Relaxed point defects in Bi10Mo3O24 (C2)

Each is one defect in a periodic cell, named by the atoms that it adds and removes. Nearby atoms may have rearranged, and its site needn't be the most stable one. Unless it was free, the lattice is the bulk crystal's, which may come from another functional.

One interstitial P atom (Bi20Mo6O48P, charge +5), loosely relaxed in r2SCAN:
75
Lattice="-0.8753 5.6584 8.6854 -0.8753 -5.6584 8.6854 11.8669 2.8292 -0.0284" pbc="T T T"
O 2.453 0.77 0.619
O 9.691 2.119 2.199
Bi 0.459 -0.15 2.833
O 7.457 0.342 3.093
O 4.624 1.677 3.228
O 1.77 1.6 3.251
O 2.219 -1.498 3.607
Bi 7.851 2.507 3.656
P 4.95 2.69 4.336
O -0.363 -1.62 4.4
O -0.439 1.127 4.429
Bi 4.079 -0.661 4.677
O 8.999 1.33 5.002
Bi 1.236 2.798 5.022
O 8.807 4.203 5.104
Bi 1.267 -2.896 5.196
O 6.132 2.147 5.169
O 3.825 2.915 5.367
O 5.989 -1.355 5.873
Bi 10.55 2.782 5.986
Bi 7.771 -0.265 6.423
O 5.706 4.669 6.633
Bi 7.646 5.501 6.623
O 1.027 -0.596 6.695
Bi 5.032 -2.997 7.048
O 11.111 -0.645 7.127
O -0.604 2.098 7.2
O 3.308 0.999 7.347
Bi 4.933 2.885 7.396
O 8.572 -1.992 7.624
Mo 2.175 -0.166 7.997
O 8.486 3.456 7.979
Mo 2.223 5.433 7.975
O 3.138 -1.604 8.399
O 9.872 7.13 8.413
O 3.36 4.065 8.466
O 9.266 0.984 8.593
Mo 10.597 -0.173 8.741
Mo -0.747 3.033 8.694
O 7.149 7.103 8.669
O 6.618 1.175 8.838
O 0.784 3.841 9.081
Mo 8.252 -2.948 9.196
Mo 7.763 2.563 9.302
O 1.475 0.537 9.475
O 0.063 -2.173 9.617
O 6.365 3.696 9.696
O 10.084 -1.535 9.761
O 7.058 -1.806 9.878
O 10.712 4.915 10.083
Bi 5.379 -0.158 10.237
Bi 5.246 5.511 10.292
Bi 2.023 -2.911 10.562
O 8.646 2.545 10.814
Bi 2.423 2.689 10.806
Bi -0.233 -0.026 11.457
O 4.019 1.196 11.495
O 4.09 4.208 11.573
O 6.643 0.463 11.727
Bi 9.006 5.501 12.147
O 1.426 -1.377 12.225
O 4.391 -1.623 12.307
Bi 8.841 -0.035 12.287
O 1.321 1.405 12.278
Bi 6.277 2.427 12.725
O -1.256 -1.573 12.99
O -1.222 1.219 13.065
Bi 3.152 0.154 13.223
O 7.984 1.401 13.731
O 7.989 4.181 13.692
O 2.861 2.976 14.097
O 5.258 1.369 14.316
Bi 9.578 2.829 14.571
O 0.266 -0.579 15.321
O 2.499 0.868 15.892

One interstitial P atom (Bi20Mo6O48P, charge -2, atomic moments summing to 0.9 μB), loosely relaxed in r2SCAN:
75
Lattice="-0.8753 5.6584 8.6854 -0.8753 -5.6584 8.6854 11.8669 2.8292 -0.0284" pbc="T T T"
O 2.479 0.77 0.726
O 9.9 2.201 1.933
O 5.138 1.494 2.639
Bi 0.642 0.031 2.841
O 7.427 0.358 3.13
O 2.217 1.459 3.621
O 2.214 -1.363 3.653
Bi 6.908 2.453 3.878
O -0.391 -1.484 4.312
O -0.351 1.242 4.376
Bi 4.114 -0.407 4.718
O 8.825 1.472 4.973
Bi 1.276 -2.814 5.143
O 8.943 4.386 5.072
Bi 1.423 2.795 5.239
O 3.622 -2.438 5.496
O 6.135 4.401 5.494
O 6.054 1.546 5.651
O 3.645 3.441 5.714
Bi 10.422 2.839 5.861
O 5.881 -1.233 6.067
Bi 7.705 5.641 6.362
Bi 7.683 -0.063 6.488
P 2.726 0.757 6.91
Bi 4.906 -2.917 7.059
Bi 5.198 2.977 7.067
O 0.302 -1.268 7.243
O -0.424 1.935 7.314
O -0.396 -3.875 7.35
O 8.462 -2.083 7.836
O 4.017 1.269 7.78
O 8.526 3.558 7.905
O 9.584 1.027 8.005
Mo 2.173 5.441 8.045
O 9.657 6.802 8.129
Mo 1.678 -0.653 8.379
O 3.067 -1.838 8.622
Mo 10.976 0.074 8.587
O 3.21 4.131 8.649
O 6.93 1.233 8.676
Mo 10.964 5.73 8.683
O 6.946 6.901 8.749
Mo 7.956 -3.046 9.253
Mo 8.003 2.544 9.264
O 0.465 3.866 9.313
O 0.387 -1.925 9.683
O 1.451 0.615 9.688
O 10.338 -0.923 9.887
O 6.743 -1.99 10.021
O 10.421 4.751 10.042
Bi 5.151 -0.109 10.146
O 6.867 3.579 10.174
Bi 5.218 5.485 10.292
O 9.182 2.078 10.503
Bi 2.465 -2.928 10.842
Bi 2.427 2.69 10.796
O 4.142 1.413 11.387
Bi -0.211 -0.009 11.52
O 4.132 -1.434 11.595
O 6.598 0.531 11.553
O 4.131 4.123 11.567
Bi 8.922 0.028 12.171
Bi 8.832 5.68 12.211
O 1.415 -1.344 12.346
O 1.268 1.53 12.287
Bi 5.976 2.401 12.516
O 10.51 1.349 13.01
O -1.27 1.281 13.095
Bi 3.294 -0.35 13.289
O 7.868 1.444 13.624
O 7.996 4.331 13.774
O 5.162 1.481 14.33
Bi 9.535 2.844 14.517
O 0.142 -0.71 15.476
O 2.461 0.819 15.866

One interstitial P atom (Bi20Mo6O48P, atomic moments summing to 0.7 μB), loosely relaxed in r2SCAN:
75
Lattice="-0.8753 5.6584 8.6854 -0.8753 -5.6584 8.6854 11.8669 2.8292 -0.0284" pbc="T T T"
O 2.274 0.858 0.691
P 6.006 1.194 1.758
O 10.116 2.095 1.79
O 7.26 1.065 2.717
O 4.739 1.159 2.743
Bi 0.552 -0.003 2.803
O 2.058 1.55 3.514
O 2.147 -1.4 3.687
Bi 7.153 2.861 4.236
O 11.391 1.289 4.304
O 11.425 4.05 4.331
Bi 4.125 -0.454 4.67
O 8.766 1.509 5.009
Bi 1.267 -2.802 5.206
Bi 1.304 2.85 5.152
O 8.887 4.337 5.158
O 6.1 1.43 5.539
O 3.535 3.37 5.634
O 3.49 -2.348 5.692
O 5.939 -1.356 5.942
Bi 10.462 2.831 5.903
O 6.116 4.175 5.906
Bi 7.641 -0.059 6.465
Bi 7.71 5.604 6.599
O 0.905 -0.812 6.818
Bi 4.952 2.647 6.987
Bi 4.896 -2.96 7.131
O 3.125 0.876 7.129
O -0.415 -3.706 7.309
O -0.218 1.851 7.324
O 8.775 -1.975 7.815
O 8.788 3.668 7.874
O 9.743 6.67 7.906
Mo 2.071 -0.213 8.036
O 9.652 1.145 8.057
Mo 2.071 5.492 8.087
O 3.176 -1.484 8.609
Mo -0.835 2.846 8.647
O 7.091 7.173 8.561
Mo 10.913 0.028 8.688
O 3.115 4.176 8.744
O 7.009 1.592 8.88
Mo 8.157 -2.907 9.219
Mo 8.346 2.666 9.304
O 0.44 3.917 9.25
O 0.399 -1.878 9.408
O 1.493 0.704 9.442
Bi 5.286 4.268 9.784
O 10.317 -0.975 10.012
O 10.475 4.738 10.026
O 7.052 -1.795 10.057
Bi 5.194 -0.182 10.32
O 7.529 3.889 10.354
O 9.408 1.931 10.565
Bi 2.334 -2.926 10.787
Bi 2.363 2.652 10.941
Bi -0.318 0.006 11.502
O 4.055 1.288 11.491
O 4.138 -1.524 11.678
O 6.52 0.361 11.845
O 3.998 3.975 11.776
Bi 8.855 5.698 12.143
Bi 8.878 0.038 12.233
O 1.369 -1.383 12.296
O 1.279 1.425 12.402
Bi 5.941 2.328 12.687
O 10.416 4.117 12.902
O -1.273 -1.499 13.051
Bi 3.165 -0.386 13.297
O 7.903 1.474 13.722
O 7.901 4.413 13.733
O 5.093 1.363 14.412
Bi 9.466 2.921 14.537
O 0.126 -0.641 15.44
O 2.394 0.865 15.963

One interstitial P atom (Bi20Mo6O48P, charge +2, atomic moments summing to 0.7 μB), loosely relaxed in r2SCAN:
75
Lattice="-0.8753 5.6584 8.6854 -0.8753 -5.6584 8.6854 11.8669 2.8292 -0.0284" pbc="T T T"
O 2.251 0.881 0.651
P 6.012 1.299 1.801
O 10.098 2.098 1.823
O 7.229 1.094 2.713
O 4.724 1.3 2.662
Bi 0.556 -0.01 2.8
O 2.012 1.588 3.472
O 2.199 -1.409 3.649
O 11.415 1.272 4.326
O -0.432 1.191 4.392
Bi 7.161 2.921 4.374
Bi 4.194 -0.48 4.629
O 8.745 1.491 5.05
Bi 1.283 2.831 5.149
Bi 1.302 -2.817 5.17
O 8.901 4.305 5.209
O 3.581 -2.381 5.569
O 6.041 1.406 5.567
O 3.561 3.342 5.569
O 5.98 -1.376 5.871
Bi 10.487 2.81 5.941
O 6.168 4.129 6.084
Bi 7.67 -0.083 6.492
Bi 7.777 5.625 6.648
O 0.934 -0.82 6.796
O 3.24 0.758 6.954
Bi 4.894 2.572 6.961
Bi 4.941 -2.944 7.068
O -0.472 -3.675 7.299
O -0.24 1.815 7.344
O 8.725 -2.012 7.842
O 9.755 6.673 7.94
Mo 2.144 -0.23 7.956
O 8.807 3.692 8.001
O 9.571 1.126 8.13
Mo 2.069 5.538 8.053
O 3.174 -1.541 8.548
O 7.071 7.094 8.61
Mo 10.868 0.029 8.703
Mo -0.825 2.833 8.668
O 3.137 4.207 8.693
O 6.928 1.632 8.847
O 0.484 3.887 9.222
Mo 8.124 -2.949 9.251
O 0.346 -1.843 9.413
O 1.634 0.74 9.356
Mo 8.249 2.677 9.358
Bi 5.183 4.391 9.775
O 10.312 -0.984 10.035
O 6.994 -1.862 10.081
O 10.507 4.771 10.087
Bi 5.198 -0.183 10.333
O 7.342 3.869 10.395
O 9.293 1.966 10.635
Bi 2.205 -2.819 10.756
Bi 2.342 2.605 10.871
O 4.102 1.363 11.434
Bi -0.371 0.004 11.503
O 4.161 4.06 11.597
O 4.104 -1.493 11.664
O 6.522 0.306 11.88
Bi 8.902 5.681 12.192
O 1.337 -1.352 12.307
Bi 8.897 -0.004 12.251
O 1.28 1.408 12.334
Bi 6.032 2.282 12.729
O 10.451 4.116 12.941
O -1.278 -1.52 13.052
Bi 3.126 -0.376 13.276
O 7.919 1.441 13.757
O 7.941 4.396 13.774
O 5.138 1.329 14.433
Bi 9.493 2.92 14.586
O 0.121 -0.59 15.418
O 2.387 0.917 15.939

One interstitial P atom (Bi20Mo6O48P, charge +4, atomic moments summing to 0.7 μB), loosely relaxed in r2SCAN:
75
Lattice="-0.8753 5.6584 8.6854 -0.8753 -5.6584 8.6854 11.8669 2.8292 -0.0284" pbc="T T T"
O 2.384 0.831 0.719
O 9.85 2.299 2.092
O 4.911 1.06 2.713
Bi 0.426 -0.005 2.823
O 7.298 -0.302 3.249
O 2.056 1.493 3.504
O 2.137 -1.465 3.661
Bi 6.958 1.827 3.79
O 8.085 4.054 4.215
O 11.399 1.248 4.359
O 11.305 4.014 4.376
Bi 4.005 -0.523 4.581
O 8.806 1.15 5.005
Bi 1.267 -2.855 5.22
Bi 1.596 2.901 5.162
O 3.774 3.409 5.481
O 3.604 -2.48 5.649
O 6.005 -1.235 5.76
O 6.202 1.512 5.777
Bi 10.528 2.658 5.91
Bi 7.748 -0.045 6.602
O 0.662 -0.873 6.773
O 2.693 0.959 6.939
Bi 7.717 5.896 6.864
Bi 4.974 2.784 7.077
O -0.425 -3.786 7.323
Bi 4.946 -2.721 7.251
O -0.631 1.801 7.287
O 8.799 -2.137 7.98
Mo 1.844 -0.137 8
Mo 2.291 5.54 8.058
O 9.766 1.121 8.21
O 8.501 3.582 8.242
O 9.54 6.654 8.254
O 3.197 4.118 8.634
Mo -0.814 -2.819 8.747
O 3.203 -1.122 8.675
O 7.065 1.027 8.707
Mo -0.847 2.889 8.655
O 0.483 4.051 8.709
O 6.944 6.943 8.881
Mo 8.009 -2.965 9.331
O 0.603 -1.88 9.292
O 1.19 0.895 9.262
Mo 7.934 2.443 9.421
O 6.791 -1.785 9.813
Bi 5.087 0.008 9.934
O 10.531 -0.873 10.177
O 6.527 3.215 10.193
Bi 5.148 5.133 10.236
O 10.806 5.02 10.257
Bi 2.424 -3.205 10.73
O 9.058 2.148 10.803
Bi 2.268 2.652 10.796
O 3.605 0.941 11.233
Bi -0.356 -0.011 11.449
O 4.871 -1.446 11.708
O 6.394 0.486 11.747
O 4.011 3.888 11.673
O 1.461 -1.385 12.197
Bi 9.09 0.06 12.22
Bi 8.968 5.482 12.196
O 1.221 1.411 12.323
P 5.976 -0.759 12.594
O -1.141 -1.508 13.003
Bi 6.199 3.009 13.026
O 10.535 4.046 13.029
Bi 2.863 -0.037 13.179
O 8.013 4.03 13.83
O 5.273 -0.416 13.899
O 8.149 1.099 13.967
Bi 9.664 2.76 14.645
O 5.668 1.94 14.914
O 0.677 -0.31 15.133
O 2.786 0.96 16.374

One interstitial Co atom (Bi20CoMo6O48, charge +3, atomic moments summing to 2 μB), loosely relaxed in r2SCAN:
75
Lattice="-0.8753 5.6584 8.6854 -0.8753 -5.6584 8.6854 11.8669 2.8292 -0.0284" pbc="T T T"
O 2.548 0.758 0.573
O 9.977 2.253 1.906
O 5.039 1.588 2.69
Bi 0.544 0.049 2.788
O 7.367 0.465 3.109
O 2.152 1.513 3.474
O 2.156 -1.408 3.657
Bi 6.836 2.367 4.005
O -0.416 1.229 4.342
O 11.366 1.3 4.295
Bi 4.088 -0.488 4.741
O 8.76 1.436 5.023
Bi 1.368 2.91 5.004
Bi 1.25 -2.769 5.169
O 8.9 4.333 5.157
O 3.599 -2.508 5.529
O 5.957 1.338 5.691
O 3.579 3.38 5.673
Bi 10.447 2.77 5.798
O 5.943 -1.376 5.944
O 6.024 4.261 6.31
O 1.069 -0.875 6.5
Bi 7.68 -0.09 6.509
Bi 7.909 5.524 6.686
Bi 4.917 -2.898 7.11
O 3.126 0.837 7.073
O -0.49 -3.608 7.2
Bi 4.813 2.507 7.154
O 10.126 6.219 7.47
O 0.317 1.385 7.724
O 8.509 -2.097 7.996
Mo 2.011 -0.253 7.95
O 8.6 3.659 8.027
Mo 2.195 5.316 7.989
O 9.507 1.092 8.194
O 3.095 -1.592 8.298
Mo 10.957 0.164 8.608
Mo -0.537 2.687 8.587
O 3.222 3.98 8.617
O 6.863 1.338 8.709
O 7.028 6.907 8.841
O 0.398 -1.515 9.01
O 0.613 3.971 9.036
Mo 7.906 2.658 9.323
Mo 7.877 -2.958 9.404
O 2.007 0.51 9.64
O 10.685 -0.786 10.074
O 6.704 3.712 10.091
O 10.636 4.925 10.064
O 6.651 -1.945 10.228
Bi 5.214 -0.015 10.217
Bi 5.158 5.595 10.271
Bi 2.409 -2.986 10.703
O 8.953 2.237 10.707
Bi 2.408 2.92 10.792
Bi -0.569 -0.004 11.418
O 3.875 1.376 11.378
O 3.798 -1.205 11.468
Co 2.452 0.048 11.52
O 4.052 4.266 11.624
O 6.471 0.521 11.777
O 1.254 -1.361 12.035
O 1.263 1.334 12.096
Bi 8.798 0.002 12.237
Bi 8.796 5.652 12.193
Bi 6.154 2.472 12.817
O 10.46 4.085 12.947
O 10.521 1.327 12.972
O 7.915 1.473 13.717
O 7.904 4.274 13.763
Bi 3.624 -0.303 13.993
O 5.203 1.39 14.476
Bi 9.563 2.861 14.541
O 0.255 -0.597 15.289
O 2.685 0.614 15.874

One interstitial Co atom (Bi20CoMo6O48, charge +1), loosely relaxed in r2SCAN:
75
Lattice="-0.8753 5.6584 8.6854 -0.8753 -5.6584 8.6854 11.8669 2.8292 -0.0284" pbc="T T T"
O 2.141 0.748 0.863
O 9.926 2.202 1.938
Bi 0.574 0.055 2.776
O 5.019 1.454 2.754
O 7.405 0.445 3.071
O 2.196 -1.473 3.585
O 2.107 1.495 3.563
Bi 6.833 2.368 3.962
O -0.435 1.229 4.346
O 11.413 1.266 4.331
Bi 4.142 -0.477 4.681
O 8.762 1.439 4.995
Bi 1.269 -2.846 5.093
Bi 1.335 2.873 5.082
O 8.908 4.334 5.156
O 3.575 -2.413 5.636
O 3.605 3.163 5.623
O 6.002 1.316 5.679
O 6.004 -1.371 5.835
Bi 10.446 2.813 5.841
O 6.032 4.178 6.134
Bi 7.722 -0.115 6.467
O 1.072 -0.784 6.604
Bi 7.779 5.514 6.609
Bi 4.975 -2.847 7.124
O 3.403 0.633 7.08
Bi 4.91 2.482 7.123
O -0.475 -3.706 7.232
O -0.377 1.877 7.223
O 8.451 -2.074 7.982
Mo 2.16 -0.33 7.953
O 8.625 3.697 8.022
O 9.662 6.686 8.057
O 9.682 1.145 8.175
Mo 2.08 5.569 8.195
O 3.237 -1.6 8.609
O 6.977 1.306 8.637
Mo -0.824 2.875 8.605
Mo -0.849 -2.745 8.671
O 3.196 4.259 8.694
O 6.949 6.855 8.772
O 0.534 3.956 8.991
O 0.554 -1.741 9.112
O 1.616 0.767 9.221
Mo 7.895 -3.065 9.341
Mo 7.957 2.642 9.298
O 10.553 -0.831 10.085
O 6.7 3.641 10.06
O 10.667 4.823 10.065
O 6.653 -2.076 10.173
Bi 5.189 -0.171 10.249
Bi 5.166 5.534 10.257
O 8.997 2.223 10.678
Bi 2.4 2.813 10.748
Bi 2.437 -2.962 10.786
Bi -0.407 -0.011 11.393
O 3.947 1.326 11.396
O 3.941 -1.349 11.556
O 4.09 4.16 11.608
O 6.498 0.405 11.769
Co 2.68 -0.015 11.939
O 1.312 1.352 12.102
O 1.339 -1.365 12.173
Bi 8.834 -0.014 12.227
Bi 8.829 5.684 12.179
Bi 6.021 2.328 12.716
O -1.306 1.221 12.953
O 10.544 1.312 12.96
O 7.894 1.454 13.696
O 8.015 4.297 13.751
Bi 3.309 -0.331 14.264
O 5.11 1.351 14.437
Bi 9.561 2.853 14.482
O 0.422 -0.403 15.312
O 2.401 1.187 16.513

One interstitial Co atom (Bi20CoMo6O48, charge -1, atomic moments summing to 2 μB), loosely relaxed in r2SCAN:
75
Lattice="-0.8753 5.6584 8.6854 -0.8753 -5.6584 8.6854 11.8669 2.8292 -0.0284" pbc="T T T"
Mo 9.057 2.44 0.609
O 2.312 0.743 0.737
O 5.153 1.8 1.728
O 10.19 2.018 1.942
Bi 0.643 -0.007 2.85
O 7.363 0.557 3.123
O 2.245 -1.429 3.709
O 2.23 1.442 3.657
Bi 7.071 2.547 4.18
O 11.424 4.042 4.304
O -0.435 -1.552 4.395
Bi 4.139 -0.45 4.848
O 8.821 1.453 5.065
O 8.794 4.254 5.055
Bi 1.295 -2.846 5.167
Bi 1.286 2.837 5.195
O 3.562 -2.388 5.692
O 5.983 1.407 5.694
O 3.456 3.293 5.773
Bi 10.469 2.847 5.857
O 6.003 4.267 5.889
O 5.892 -1.355 6.102
Bi 7.682 5.565 6.542
Bi 7.679 -0.179 6.609
O 1.038 -0.6 6.668
Bi 4.932 2.717 7.111
Bi 4.897 -2.993 7.21
O 3.429 0.698 7.228
O -0.369 -3.807 7.312
O -0.383 1.932 7.361
O 8.531 -2.065 7.931
Mo 2.144 -0.263 8.031
O 9.612 0.969 8.017
O 8.673 3.567 7.994
Mo 2.087 5.432 8.083
O 9.707 6.817 8.124
O 3.063 -1.677 8.609
Mo 10.976 0.021 8.643
O 6.985 1.32 8.604
O 3.19 4.18 8.691
Mo -0.861 2.896 8.753
O 7.055 6.774 8.788
O 0.399 -1.688 9.144
Mo 8.096 2.564 9.323
O 1.638 0.758 9.387
O 0.51 3.832 9.367
Bi 5.132 0.608 9.962
O 10.541 -0.901 10.089
O 10.443 4.753 10.078
O 6.995 3.633 10.207
Bi 5.3 5.574 10.22
O 7.022 -2.265 10.254
Co 5.16 -1.944 10.287
O 9.291 2.021 10.533
Bi 2.308 -2.933 10.794
Bi 2.542 2.741 10.963
O 6.727 0.957 11.382
Bi -0.321 0.009 11.532
O 4.124 4.35 11.716
O 3.883 -1.745 11.839
O 4.068 1.379 11.917
Bi 8.797 0.04 12.164
O 1.204 1.512 12.241
Bi 8.806 5.671 12.245
O 1.22 -1.341 12.459
Bi 5.969 2.474 12.748
O 10.458 1.29 13.02
O 10.523 4.034 13.03
Bi 3.197 -0.436 13.374
O 7.839 1.371 13.73
O 7.959 4.292 13.817
O 5.214 1.386 14.527
Bi 9.502 2.807 14.56
O 0.076 -0.776 15.503
O 2.33 0.859 15.901

One interstitial Co atom (Bi20CoMo6O48, atomic moments summing to 1.1 μB), loosely relaxed in r2SCAN:
75
Lattice="-0.8753 5.6584 8.6854 -0.8753 -5.6584 8.6854 11.8669 2.8292 -0.0284" pbc="T T T"
O 2.541 0.743 0.698
O 9.814 2.243 2.158
O 5.055 1.534 2.597
Bi 0.611 0.016 2.829
O 7.406 0.393 3.064
O 2.22 -1.437 3.633
O 2.17 1.429 3.619
Bi 6.898 2.412 3.845
O 11.411 4.03 4.314
O -0.406 -1.56 4.361
Bi 4.038 -0.472 4.712
O 8.835 1.527 4.899
Bi 1.287 -2.861 5.141
Bi 1.258 2.83 5.163
O 8.877 4.336 5.16
O 5.904 1.469 5.515
O 3.561 -2.434 5.594
O 3.51 3.315 5.696
O 5.948 -1.437 5.809
Bi 10.409 2.834 5.828
O 5.95 4.334 5.877
Bi 7.576 -0.096 6.326
Bi 7.642 5.586 6.516
O 1.225 -0.49 6.55
Bi 4.979 2.713 7.03
Bi 4.953 -2.942 7.097
O -0.348 -3.665 7.247
O -0.579 2.036 7.24
O 3.579 0.734 7.299
Mo 2.224 -0.21 7.994
O 8.462 3.44 8.003
Mo 2.233 5.395 8.037
O 9.128 -1.98 8.102
O 9.449 0.858 8.364
O 9.548 6.774 8.395
O 3.11 -1.628 8.63
O 3.225 4.029 8.625
O 6.904 7.197 8.591
Mo -0.833 -2.77 8.689
Mo 10.979 5.752 8.7
Co 7.961 -0.695 8.849
O 0.381 -1.524 8.946
O 6.932 1.008 8.923
O 0.501 3.938 9.147
Mo 8.142 -3.014 9.303
O 1.627 0.852 9.287
Mo 7.887 2.504 9.381
O 6.861 -1.768 10.024
O 6.58 3.494 10.065
O 10.642 4.749 10.106
O -0.913 -3.631 10.235
Bi 5.151 5.523 10.265
Bi 5.103 -0.143 10.355
O 8.982 2.292 10.756
Bi 2.416 2.71 10.835
Bi 2.395 -2.944 10.853
Bi -0.315 -0.022 11.522
O 4.117 1.488 11.511
O 4.066 4.264 11.638
O 4.033 -1.475 11.73
O 6.48 0.405 11.847
O 1.227 1.459 12.216
Bi 8.856 5.693 12.2
Bi 8.791 0.004 12.266
O 1.3 -1.422 12.374
Bi 5.96 2.4 12.662
O -1.289 1.193 13.05
O 10.53 1.278 13.026
Bi 3.202 -0.416 13.445
O 7.874 1.432 13.77
O 8.051 4.313 13.809
O 5.127 1.384 14.395
Bi 9.556 2.853 14.573
O 0.261 -0.621 15.366
O 2.611 0.754 15.956

One interstitial Co atom (Bi20CoMo6O48, charge +2, atomic moments summing to 2.9 μB), loosely relaxed in r2SCAN:
75
Lattice="-0.8753 5.6584 8.6854 -0.8753 -5.6584 8.6854 11.8669 2.8292 -0.0284" pbc="T T T"
O 2.564 0.783 0.603
O 10.027 2.189 1.829
O 5.042 1.563 2.736
Bi 0.575 0.051 2.779
O 7.409 0.505 3.057
O 2.165 1.511 3.503
O 2.186 -1.362 3.651
Bi 6.84 2.386 3.994
O -0.412 1.224 4.33
O 11.395 1.305 4.27
Bi 4.074 -0.454 4.734
O 8.784 1.445 5.008
Bi 1.331 2.9 5.031
Bi 1.273 -2.815 5.105
O 8.927 4.335 5.161
O 3.603 -2.496 5.498
O 5.98 1.337 5.688
O 3.583 3.306 5.683
Bi 10.469 2.762 5.795
O 5.94 -1.372 5.96
O 6.033 4.229 6.261
Bi 7.683 -0.104 6.499
O 1.069 -0.829 6.554
Bi 7.898 5.544 6.646
Bi 4.912 -2.925 7.07
O 3.175 0.827 7.123
O -0.495 -3.63 7.228
Bi 4.837 2.482 7.172
O 10.069 6.29 7.529
O 0.277 1.47 7.684
O 8.511 -2.105 7.96
Mo 2.037 -0.263 7.98
O 8.581 3.661 8.008
Mo 2.188 5.346 7.999
O 9.541 1.119 8.193
O 3.126 -1.602 8.344
Mo 10.968 0.158 8.621
Mo -0.577 2.717 8.607
O 3.218 4 8.602
O 6.884 1.322 8.707
O 7.02 6.901 8.787
O 0.433 -1.556 9.054
O 0.587 3.97 9.125
Mo 7.911 2.654 9.308
Mo 7.903 -2.989 9.366
O 1.947 0.544 9.635
O 10.587 4.866 10.042
O 10.646 -0.791 10.077
O 6.689 3.7 10.069
O 6.707 -1.981 10.228
Bi 5.168 -0.082 10.249
Bi 5.159 5.605 10.27
O 8.957 2.245 10.7
Bi 2.435 -2.94 10.776
Bi 2.429 2.93 10.769
Bi -0.568 0.002 11.417
O 4.02 1.478 11.362
O 3.933 -1.269 11.601
Co 2.426 0.11 11.582
O 4.077 4.304 11.643
O 6.482 0.455 11.773
O 1.218 -1.38 12.135
O 1.16 1.519 12.065
Bi 8.797 0.004 12.23
Bi 8.802 5.656 12.186
Bi 6.032 2.396 12.703
O 10.483 1.325 12.99
O 10.462 4.069 12.956
O 7.872 1.468 13.694
O 7.919 4.309 13.752
Bi 3.604 -0.399 13.935
O 5.156 1.351 14.416
Bi 9.507 2.852 14.53
O 0.208 -0.616 15.34
O 2.637 0.629 15.849

One interstitial Co atom (Bi20CoMo6O48, charge +4, atomic moments summing to 2.9 μB), loosely relaxed in r2SCAN:
75
Lattice="-0.8753 5.6584 8.6854 -0.8753 -5.6584 8.6854 11.8669 2.8292 -0.0284" pbc="T T T"
O 2.556 0.728 0.567
O 9.984 2.244 1.915
O 5.037 1.589 2.688
Bi 0.525 0.058 2.775
O 7.366 0.458 3.121
O 2.133 1.541 3.458
O 2.161 -1.412 3.627
Bi 6.842 2.358 4.018
O 11.366 1.295 4.292
O -0.407 1.228 4.358
Bi 4.12 -0.494 4.754
O 8.754 1.425 5.035
Bi 1.349 2.877 5.024
Bi 1.245 -2.777 5.142
O 8.912 4.333 5.176
O 3.593 -2.507 5.529
O 5.946 1.329 5.693
O 3.573 3.412 5.677
Bi 10.442 2.765 5.809
O 5.951 -1.394 5.933
O 6.035 4.268 6.301
O 1.094 -0.874 6.455
Bi 7.685 -0.086 6.519
Bi 7.911 5.525 6.702
Bi 4.913 -2.912 7.106
O 3.065 0.904 7.118
Bi 4.819 2.535 7.149
O -0.495 -3.609 7.176
O 10.119 6.264 7.543
O 0.262 1.37 7.677
Mo 1.965 -0.242 7.918
O 8.538 -2.097 8.004
O 8.613 3.647 8.026
Mo 2.212 5.302 7.978
O 9.482 1.067 8.195
O 3.082 -1.532 8.298
Mo 10.944 0.15 8.591
Mo -0.549 2.661 8.609
O 3.243 3.978 8.635
O 6.857 1.346 8.729
O 7.016 6.935 8.851
O 0.374 -1.511 8.96
O 0.641 3.896 9.101
Mo 7.917 2.664 9.33
Mo 7.895 -2.948 9.408
O 1.871 0.512 9.665
O 10.701 -0.795 10.066
O 6.729 3.733 10.092
O 10.616 4.861 10.068
O 6.684 -1.91 10.238
Bi 5.293 -0.024 10.205
Bi 5.174 5.601 10.269
Bi 2.415 -3.005 10.686
O 8.962 2.238 10.718
Bi 2.399 2.984 10.794
O 3.772 -1.197 11.402
Bi -0.602 -0.012 11.409
Co 2.44 0.073 11.406
O 3.807 1.316 11.366
O 4.068 4.261 11.631
O 6.461 0.535 11.811
O 1.329 -1.298 12.019
O 1.271 1.337 12.06
Bi 8.794 5.648 12.196
Bi 8.797 -0.005 12.252
Bi 6.214 2.522 12.87
O 10.467 4.072 12.948
O 10.553 1.304 12.973
O 7.943 1.467 13.74
O 7.905 4.259 13.778
Bi 3.645 -0.302 13.962
O 5.221 1.403 14.49
Bi 9.588 2.858 14.568
O 0.219 -0.649 15.332
O 2.671 0.604 15.829
